Relaxed structures from a DFT study of B on Si's site in Si2N2O (Cmc21)

They can include metastable forms and reference structures, such as a clean host or a free molecule. Learned potentials proposed many of the starting structures, and made any amorphous part.

A periodic cell (BN64O32Si63, charge -1), relaxed in DD-r2SCAN (31.1% exact exchange):
160
Lattice="-4.4162 -8.2106 -9.6588 4.4162 8.2106 -9.6588 13.2486 2.7369 0" pbc="T T T"
N 1.915 -0.676 -17.768
N 6.366 2.064 -17.651
N 11.36 2.052 -17.652
O 8.851 1.139 -17.144
O 13.247 3.912 -17.126
Si 1.561 0.782 -16.971
Si 7.286 0.826 -16.903
Si 10.422 0.828 -16.913
Si 11.698 3.559 -16.901
N 2.465 -2.052 -15.277
N 1.942 0.663 -15.282
N 6.904 0.685 -15.239
N 10.771 0.672 -15.24
N 2.479 3.412 -15.247
N 6.355 3.425 -15.23
N 11.3 3.413 -15.237
O -0.007 -1.13 -14.719
O 8.831 -1.137 -14.721
O 4.418 1.602 -14.722
O 8.825 4.349 -14.715
Si 1.563 -0.82 -14.514
Si 7.267 -0.82 -14.489
Si 10.398 -0.829 -14.487
Si 2.842 1.901 -14.514
Si 5.981 1.922 -14.484
Si 11.679 1.914 -14.487
Si 7.263 4.669 -14.462
Si 10.39 4.654 -14.484
N 2.467 -3.405 -12.843
N 6.354 -3.415 -12.824
N 1.934 -0.674 -12.842
N 6.889 -0.675 -12.826
N 10.776 -0.69 -12.824
N 2.462 2.055 -12.846
N 6.362 2.068 -12.822
N 11.303 2.058 -12.823
N 6.892 4.819 -12.8
N 10.761 4.805 -12.821
N 15.195 7.536 -12.828
O -0.002 -4.357 -12.307
O 4.413 -1.604 -12.31
O 8.836 1.121 -12.309
O 4.415 3.852 -12.33
O 13.235 3.866 -12.294
O 8.816 6.617 -12.276
Si -1.568 -4.68 -12.065
Si 1.567 -4.65 -12.079
Si 2.846 -1.912 -12.085
Si 5.978 -1.917 -12.072
Si 1.556 0.82 -12.083
Si 7.269 0.825 -12.073
Si 10.4 0.808 -12.073
Si 2.853 3.55 -12.086
Si 5.982 3.573 -12.066
Si 11.667 3.561 -12.068
Si 10.38 6.308 -12.064
Si 7.234 6.332 -12.002
N -1.949 -4.834 -10.409
N 1.945 -4.795 -10.415
N 6.925 -4.803 -10.403
N 2.474 -2.061 -10.418
N 6.353 -2.063 -10.409
N 1.942 0.673 -10.42
N 6.896 0.682 -10.41
N 10.777 0.659 -10.412
N 2.483 3.404 -10.42
N 6.343 3.435 -10.405
N 11.275 3.409 -10.409
N 6.832 6.242 -10.357
N 10.794 6.153 -10.409
N 11.316 8.891 -10.406
N 15.292 8.891 -10.408
O 0.007 -6.604 -9.894
O 4.424 -3.871 -9.904
O -0.007 -1.118 -9.903
O 8.83 -1.133 -9.895
O 4.421 1.598 -9.892
O 8.796 4.4 -9.917
O 4.563 7.148 -9.868
O 13.278 7.126 -9.903
Si -1.58 -6.366 -9.664
Si 1.562 -6.294 -9.657
Si 2.86 -3.56 -9.663
Si 5.994 -3.577 -9.66
Si 1.56 -0.822 -9.665
Si 7.267 -0.822 -9.66
Si 10.401 -0.848 -9.662
Si 2.856 1.91 -9.663
Si 5.986 1.931 -9.66
Si 11.673 1.913 -9.662
Si 7.218 4.735 -9.667
Si 10.362 4.663 -9.662
B 5.997 7.417 -9.658
Si 11.705 7.394 -9.657
Si 14.853 7.406 -9.663
Si 16.26 10.127 -9.651
N -1.928 -6.16 -8.001
N 2.484 -3.413 -7.999
N 6.344 -3.423 -7.992
N 1.931 -0.68 -8
N 6.893 -0.681 -7.997
N 10.774 -0.685 -8
N 2.474 2.054 -8.001
N 6.356 2.057 -7.996
N 11.306 2.057 -7.998
N 6.895 4.794 -7.993
N 10.749 4.798 -7.998
N 11.326 7.532 -7.992
N 15.2 7.529 -7.993
O 0.005 -4.339 -7.477
O 4.413 -1.597 -7.478
O 8.833 1.124 -7.484
O 4.417 3.852 -7.476
O 13.24 3.872 -7.486
O 8.82 6.622 -7.487
Si -1.562 -4.668 -7.255
Si 11.672 3.563 -7.251
Si 7.228 6.336 -7.31
Si 1.569 -4.648 -7.238
Si 2.849 -1.914 -7.241
Si 5.977 -1.92 -7.246
Si 1.557 0.821 -7.245
Si 7.267 0.82 -7.247
Si 10.397 0.813 -7.248
Si 2.855 3.549 -7.238
Si 5.988 3.564 -7.25
Si 10.376 6.305 -7.248
N 2.473 -2.056 -5.581
N 6.352 -2.059 -5.581
N 1.935 0.675 -5.586
N 6.896 0.676 -5.582
N 10.768 0.677 -5.584
N 2.477 3.402 -5.574
N 6.352 3.412 -5.584
N 11.303 3.418 -5.587
N 10.764 6.156 -5.583
O -0.004 -1.129 -5.084
O 8.833 -1.133 -5.059
O 8.827 4.349 -5.065
O 4.416 1.598 -5.049
Si 7.259 4.669 -4.854
Si 1.56 -0.819 -4.821
Si 7.267 -0.822 -4.826
Si 10.4 -0.824 -4.831
Si 2.846 1.9 -4.808
Si 5.982 1.916 -4.828
Si 11.683 1.919 -4.834
Si 10.391 4.656 -4.829
N 1.926 -0.678 -3.171
N 6.893 -0.672 -3.164
N 6.377 2.063 -3.169
N 11.318 2.067 -3.173
N 2.473 2.033 -3.147
O 13.256 3.882 -2.651
O 8.858 1.124 -2.607
Si 1.559 0.785 -2.351
Si 7.285 0.824 -2.406
Si 10.434 0.827 -2.395
Si 11.7 3.562 -2.407
N 1.942 0.591 -0.71

A periodic cell (BN64O32Si63, charge +1, net moment 2 μB), relaxed in r2SCAN:
160
Lattice="-4.4423 -8.2515 -9.7119 4.4423 8.2515 -9.7119 13.327 2.7505 0" pbc="T T T"
N 6.394 2.066 -17.754
N 1.935 -0.671 -17.741
N 11.389 2.068 -17.748
O 8.893 1.136 -17.244
O 13.318 3.92 -17.231
Si 1.565 0.845 -16.995
Si 7.316 0.824 -16.997
Si 10.466 0.825 -16.998
Si 11.745 3.585 -16.989
N 2.502 -2.049 -15.319
N 1.93 0.715 -15.309
N 6.931 0.682 -15.322
N 10.844 0.671 -15.33
N 2.518 3.438 -15.343
N 6.356 3.424 -15.325
N 11.357 3.427 -15.321
O 0.004 -1.137 -14.791
O 8.887 -1.149 -14.826
O 8.846 4.347 -14.759
O 4.422 1.571 -14.739
Si 1.577 -0.807 -14.569
Si 7.315 -0.83 -14.566
Si 10.46 -0.834 -14.568
Si 6.003 1.917 -14.556
Si 11.751 1.923 -14.564
Si 2.861 1.956 -14.556
Si 7.264 4.668 -14.552
Si 10.428 4.667 -14.559
N 2.488 -3.405 -12.894
N 6.378 -3.448 -12.892
N 6.948 -0.683 -12.892
N 10.826 -0.682 -12.895
N 1.981 -0.627 -12.897
N 6.355 2.074 -12.88
N 11.378 2.067 -12.892
N 2.441 2.189 -12.864
N 6.8 4.82 -12.894
N 10.818 4.815 -12.891
N 15.383 7.471 -12.863
O 0.006 -4.361 -12.403
O 4.451 -1.588 -12.386
O 8.875 1.164 -12.394
O 13.314 3.912 -12.388
O 8.84 6.589 -12.405
O 4.277 3.79 -12.272
B 2.86 3.547 -12.176
Si -1.567 -4.673 -12.142
Si 1.579 -4.666 -12.141
Si 2.881 -1.903 -12.139
Si 6.022 -1.927 -12.139
Si 7.304 0.835 -12.137
Si 10.445 0.827 -12.14
Si 1.554 0.866 -12.141
Si 5.888 3.567 -12.115
Si 11.737 3.578 -12.136
Si 7.26 6.314 -12.141
Si 10.417 6.318 -12.139
N 2.461 3.415 -10.598
N -1.929 -4.815 -10.466
N 1.941 -4.81 -10.466
N 6.93 -4.828 -10.466
N 6.389 -2.07 -10.465
N 2.499 -2.049 -10.468
N 1.935 0.703 -10.473
N 6.944 0.683 -10.46
N 10.819 0.684 -10.466
N 6.354 3.443 -10.457
N 11.376 3.435 -10.461
N 6.93 6.187 -10.46
N 10.801 6.184 -10.464
N 11.412 8.936 -10.463
N 15.293 8.92 -10.463
O 0.011 -6.667 -9.967
O 4.438 -3.897 -9.975
O 8.888 -1.164 -9.964
O -0.008 -1.14 -9.973
O 4.452 1.622 -9.972
O 8.868 4.334 -9.965
O 4.444 7.1 -9.961
O 13.332 7.058 -9.987
Si -1.56 -6.33 -9.719
Si 1.581 -6.328 -9.717
Si 2.87 -3.569 -9.713
Si 6.007 -3.577 -9.713
Si 1.558 -0.827 -9.708
Si 7.32 -0.832 -9.709
Si 10.457 -0.83 -9.715
Si 2.892 1.902 -9.725
Si 6.034 1.929 -9.701
Si 11.744 1.923 -9.709
Si 7.3 4.677 -9.712
Si 10.436 4.669 -9.708
Si 6.015 7.434 -9.705
Si 11.747 7.412 -9.717
Si 14.881 7.436 -9.722
Si 16.209 10.182 -9.703
N 2.495 2.08 -8.067
N 15.285 7.561 -8.063
N -1.936 -6.183 -8.045
N 2.506 -3.428 -8.039
N 6.369 -3.435 -8.038
N 1.939 -0.674 -8.042
N 6.95 -0.687 -8.034
N 10.826 -0.683 -8.04
N 6.391 2.066 -8.028
N 11.392 2.061 -8.029
N 6.945 4.826 -8.033
N 10.813 4.813 -8.035
N 11.397 7.561 -8.041
O 0.007 -4.343 -7.559
O 4.44 -1.58 -7.526
O 8.891 1.156 -7.524
O 4.448 3.902 -7.547
O 13.323 3.921 -7.531
O 8.886 6.673 -7.531
Si -1.561 -4.67 -7.305
Si 1.574 -4.674 -7.292
Si 2.87 -1.919 -7.28
Si 6.01 -1.921 -7.282
Si 1.566 0.836 -7.289
Si 7.322 0.822 -7.276
Si 10.458 0.82 -7.275
Si 2.882 3.574 -7.285
Si 6.022 3.582 -7.28
Si 11.751 3.578 -7.282
Si 7.315 6.34 -7.284
Si 10.454 6.327 -7.282
N 2.486 -2.071 -5.61
N 6.383 -2.078 -5.608
N 1.953 0.686 -5.62
N 6.961 0.673 -5.601
N 10.823 0.663 -5.591
N 2.506 3.427 -5.617
N 6.384 3.439 -5.606
N 11.374 3.425 -5.607
N 10.829 6.18 -5.608
O -0.003 -1.149 -5.118
O 4.458 1.592 -5.084
O 8.878 4.351 -5.1
O 8.898 -1.184 -5.009
Si 1.567 -0.822 -4.862
Si 2.883 1.919 -4.853
Si 6.033 1.921 -4.851
Si 11.754 1.916 -4.863
Si 7.309 4.686 -4.855
Si 10.45 4.671 -4.856
Si 10.482 -0.858 -4.842
Si 7.31 -0.843 -4.84
N 1.927 -0.674 -3.187
N 6.893 -0.685 -3.178
N 11.391 2.034 -3.18
N 2.495 2.071 -3.185
N 6.433 2.08 -3.181
O 8.919 1.028 -2.694
O 13.318 3.903 -2.673
Si 1.566 0.833 -2.428
Si 7.323 0.809 -2.43
Si 10.497 0.769 -2.429
Si 11.752 3.565 -2.426
N 1.941 0.688 -0.755

A periodic cell (BN64O32Si63, net moment 1 μB), relaxed in r2SCAN:
160
Lattice="-4.4423 -8.2515 -9.7119 4.4423 8.2515 -9.7119 13.327 2.7505 0" pbc="T T T"
N 1.919 -0.689 -17.868
N 6.399 2.071 -17.745
N 11.437 2.06 -17.745
O 8.907 1.165 -17.25
O 13.328 3.935 -17.24
Si 1.567 0.79 -17.051
Si 7.336 0.832 -16.993
Si 10.482 0.832 -17.002
Si 11.766 3.58 -16.99
N 2.486 -2.062 -15.355
N 1.949 0.664 -15.363
N 6.958 0.691 -15.318
N 10.827 0.677 -15.319
N 2.5 3.427 -15.328
N 6.378 3.443 -15.312
N 11.378 3.434 -15.316
O -0.007 -1.154 -14.815
O 8.885 -1.167 -14.812
O 4.445 1.587 -14.812
O 8.876 4.349 -14.803
Si 1.567 -0.828 -14.585
Si 7.314 -0.827 -14.567
Si 10.457 -0.836 -14.567
Si 2.865 1.907 -14.589
Si 6.015 1.925 -14.566
Si 11.75 1.921 -14.565
Si 7.307 4.685 -14.554
Si 10.449 4.676 -14.563
N 2.488 -3.422 -12.907
N 6.388 -3.432 -12.892
N 1.935 -0.678 -12.906
N 6.939 -0.68 -12.892
N 10.829 -0.7 -12.891
N 2.486 2.063 -12.912
N 6.396 2.076 -12.891
N 11.379 2.065 -12.89
N 6.94 4.841 -12.871
N 10.807 4.828 -12.885
N 15.283 7.571 -12.896
O -0.002 -4.366 -12.376
O 4.439 -1.594 -12.391
O 8.89 1.147 -12.383
O 4.445 3.893 -12.398
O 13.31 3.909 -12.368
O 8.865 6.681 -12.283
Si 2.872 3.568 -12.151
Si -1.574 -4.699 -12.134
Si 1.577 -4.671 -12.141
Si 2.864 -1.917 -12.147
Si 6.01 -1.922 -12.137
Si 1.56 0.828 -12.145
Si 7.318 0.828 -12.139
Si 10.461 0.813 -12.138
Si 6.015 3.584 -12.142
Si 11.735 3.579 -12.134
Si 10.453 6.342 -12.121
Si 7.278 6.363 -12.113
N -1.964 -4.869 -10.465
N 1.948 -4.816 -10.467
N 6.962 -4.823 -10.455
N 2.497 -2.067 -10.47
N 6.379 -2.068 -10.463
N 1.945 0.681 -10.472
N 6.947 0.694 -10.463
N 10.837 0.657 -10.466
N 2.511 3.424 -10.474
N 11.341 3.423 -10.464
N 6.381 3.461 -10.461
N 10.876 6.187 -10.461
N 11.399 8.938 -10.459
N 15.392 8.934 -10.465
N 6.825 6.268 -10.419
O 0.018 -6.664 -9.962
O 4.447 -3.908 -9.963
O 8.879 -1.16 -9.961
O -0.007 -1.14 -9.969
O 4.448 1.596 -9.961
O 8.857 4.466 -9.995
O 13.368 7.153 -9.966
O 4.592 7.206 -9.943
Si -1.559 -6.383 -9.707
Si 1.586 -6.327 -9.708
Si 2.877 -3.576 -9.713
Si 6.021 -3.588 -9.708
Si 10.454 -0.854 -9.713
Si 1.567 -0.827 -9.716
Si 7.309 -0.826 -9.711
Si 2.873 1.918 -9.715
Si 6.015 1.933 -9.707
Si 11.745 1.916 -9.712
Si 7.281 4.719 -9.695
Si 10.447 4.692 -9.712
Si 11.791 7.435 -9.704
Si 14.949 7.439 -9.713
B 6.007 7.465 -9.689
Si 16.335 10.183 -9.701
N -1.933 -6.199 -8.045
N 2.503 -3.431 -8.038
N 6.378 -3.438 -8.032
N 1.932 -0.683 -8.04
N 6.94 -0.684 -8.037
N 10.826 -0.695 -8.041
N 2.501 2.064 -8.04
N 6.388 2.069 -8.036
N 11.383 2.063 -8.037
N 6.951 4.812 -8.026
N 10.804 4.818 -8.036
N 11.406 7.568 -8.031
N 15.288 7.566 -8.033
O 0.002 -4.355 -7.536
O 4.439 -1.588 -7.531
O 8.885 1.149 -7.542
O 4.446 3.897 -7.53
O 13.318 3.914 -7.538
O 8.874 6.678 -7.549
Si -1.57 -4.686 -7.289
Si 1.575 -4.671 -7.28
Si 2.868 -1.919 -7.284
Si 6.009 -1.924 -7.283
Si 1.563 0.83 -7.288
Si 7.315 0.826 -7.284
Si 10.455 0.819 -7.287
Si 2.877 3.569 -7.276
Si 6.017 3.578 -7.278
Si 11.745 3.581 -7.288
Si 10.441 6.34 -7.286
Si 7.283 6.361 -7.333
N 2.498 -2.063 -5.609
N 6.376 -2.065 -5.606
N 1.936 0.683 -5.614
N 6.95 0.682 -5.609
N 10.819 0.68 -5.611
N 2.506 3.421 -5.6
N 6.381 3.431 -5.607
N 11.378 3.437 -5.614
N 10.816 6.191 -5.61
O -0.009 -1.157 -5.126
O 8.884 -1.165 -5.092
O 4.447 1.581 -5.084
O 8.879 4.353 -5.101
Si 1.558 -0.826 -4.866
Si 7.313 -0.829 -4.852
Si 10.458 -0.833 -4.855
Si 11.749 1.925 -4.863
Si 7.305 4.686 -4.873
Si 10.45 4.678 -4.856
Si 2.872 1.906 -4.843
Si 6.02 1.92 -4.85
N 1.921 -0.684 -3.195
N 6.935 -0.674 -3.18
N 2.502 2.035 -3.162
N 6.41 2.072 -3.18
N 11.402 2.077 -3.187
O 8.917 1.144 -2.628
O 13.337 3.927 -2.627
Si 1.568 0.795 -2.387
Si 7.336 0.832 -2.418
Si 10.5 0.83 -2.412
Si 11.762 3.583 -2.417
N 1.991 0.565 -0.717

A periodic cell (BN64O32Si63, charge -1), relaxed in r2SCAN:
160
Lattice="-4.4423 -8.2515 -9.7119 4.4423 8.2515 -9.7119 13.327 2.7505 0" pbc="T T T"
N 1.92 -0.682 -17.864
N 6.396 2.072 -17.745
N 11.434 2.061 -17.746
O 8.903 1.162 -17.247
O 13.326 3.949 -17.23
Si 1.569 0.787 -17.062
Si 7.33 0.832 -16.995
Si 10.481 0.834 -17.005
Si 11.769 3.578 -16.993
N 2.488 -2.06 -15.358
N 1.945 0.669 -15.363
N 6.952 0.69 -15.319
N 10.826 0.677 -15.321
N 2.501 3.431 -15.328
N 6.385 3.444 -15.311
N 11.376 3.433 -15.318
O -0.007 -1.154 -14.808
O 8.883 -1.161 -14.811
O 4.444 1.593 -14.812
O 8.877 4.352 -14.804
Si 1.57 -0.826 -14.592
Si 7.312 -0.826 -14.568
Si 10.458 -0.835 -14.566
Si 2.861 1.908 -14.593
Si 6.014 1.929 -14.563
Si 11.75 1.922 -14.566
Si 10.45 4.675 -14.563
Si 7.308 4.69 -14.541
N 2.49 -3.424 -12.91
N 6.384 -3.434 -12.891
N 1.938 -0.68 -12.909
N 6.937 -0.68 -12.893
N 10.832 -0.695 -12.891
N 2.485 2.063 -12.913
N 6.392 2.076 -12.89
N 11.377 2.066 -12.89
N 6.941 4.841 -12.867
N 10.817 4.827 -12.889
N 15.277 7.571 -12.895
O -0.002 -4.361 -12.383
O 4.439 -1.594 -12.387
O 8.888 1.145 -12.385
O 4.441 3.89 -12.406
O 13.314 3.904 -12.37
O 8.868 6.667 -12.352
Si 2.872 3.57 -12.151
Si -1.576 -4.701 -12.13
Si 1.574 -4.672 -12.144
Si 2.864 -1.919 -12.15
Si 6.012 -1.925 -12.137
Si 1.563 0.826 -12.148
Si 7.313 0.831 -12.138
Si 10.46 0.814 -12.138
Si 6.015 3.592 -12.132
Si 11.738 3.58 -12.134
Si 10.439 6.341 -12.129
Si 7.279 6.364 -12.067
N -1.953 -4.856 -10.463
N 1.949 -4.817 -10.469
N 6.972 -4.825 -10.457
N 2.497 -2.069 -10.472
N 6.382 -2.071 -10.463
N 1.946 0.679 -10.474
N 6.945 0.687 -10.464
N 10.833 0.664 -10.466
N 2.506 3.423 -10.474
N 11.349 3.428 -10.463
N 6.372 3.454 -10.459
N 10.851 6.186 -10.463
N 11.391 8.938 -10.46
N 15.376 8.937 -10.462
N 6.879 6.276 -10.411
O 0.007 -6.655 -9.958
O 4.45 -3.908 -9.967
O 8.882 -1.157 -9.958
O -0.007 -1.142 -9.966
O 4.448 1.588 -9.955
O 8.848 4.404 -9.98
O 13.357 7.144 -9.966
O 4.591 7.168 -9.928
Si -1.588 -6.399 -9.716
Si 1.569 -6.328 -9.709
Si 2.879 -3.579 -9.715
Si 6.028 -3.597 -9.712
Si 10.461 -0.854 -9.714
Si 1.568 -0.828 -9.716
Si 7.311 -0.828 -9.712
Si 2.875 1.918 -9.715
Si 6.019 1.939 -9.712
Si 11.744 1.92 -9.714
Si 10.422 4.684 -9.714
Si 7.263 4.757 -9.719
Si 11.776 7.429 -9.709
Si 14.94 7.441 -9.715
B 6.032 7.452 -9.71
Si 16.358 10.176 -9.703
N -1.931 -6.193 -8.042
N 2.506 -3.432 -8.039
N 6.374 -3.441 -8.033
N 1.935 -0.685 -8.041
N 6.941 -0.687 -8.037
N 10.829 -0.69 -8.041
N 2.496 2.063 -8.041
N 6.386 2.066 -8.037
N 11.381 2.065 -8.039
N 6.943 4.817 -8.034
N 10.806 4.819 -8.039
N 11.4 7.567 -8.032
N 15.283 7.564 -8.034
O 0.005 -4.343 -7.527
O 4.439 -1.588 -7.528
O 8.885 1.147 -7.534
O 4.443 3.889 -7.526
O 13.318 3.909 -7.536
O 8.873 6.672 -7.537
Si -1.569 -4.69 -7.294
Si 1.576 -4.67 -7.277
Si 2.868 -1.922 -7.28
Si 6.011 -1.928 -7.284
Si 1.564 0.827 -7.283
Si 7.312 0.826 -7.285
Si 10.457 0.819 -7.287
Si 2.874 3.568 -7.276
Si 6.022 3.584 -7.289
Si 11.743 3.583 -7.289
Si 10.436 6.338 -7.287
Si 7.273 6.369 -7.349
N 2.496 -2.064 -5.608
N 6.382 -2.067 -5.608
N 1.939 0.681 -5.613
N 6.944 0.682 -5.61
N 10.824 0.683 -5.612
N 2.5 3.421 -5.602
N 6.382 3.432 -5.612
N 11.378 3.437 -5.614
N 10.82 6.189 -5.611
O -0.004 -1.153 -5.121
O 8.885 -1.156 -5.096
O 4.442 1.589 -5.085
O 8.88 4.352 -5.102
Si 7.312 -0.828 -4.852
Si 10.46 -0.83 -4.856
Si 6.016 1.924 -4.853
Si 11.755 1.927 -4.86
Si 7.304 4.69 -4.88
Si 10.451 4.677 -4.854
Si 1.567 -0.825 -4.846
Si 2.865 1.908 -4.834
N 1.928 -0.683 -3.185
N 6.941 -0.677 -3.178
N 2.495 2.041 -3.161
N 6.407 2.071 -3.183
N 11.394 2.076 -3.187
O 13.334 3.919 -2.673
O 8.911 1.147 -2.63
Si 1.566 0.791 -2.363
Si 7.33 0.83 -2.418
Si 10.494 0.832 -2.408
Si 11.772 3.581 -2.419
N 1.945 0.594 -0.71
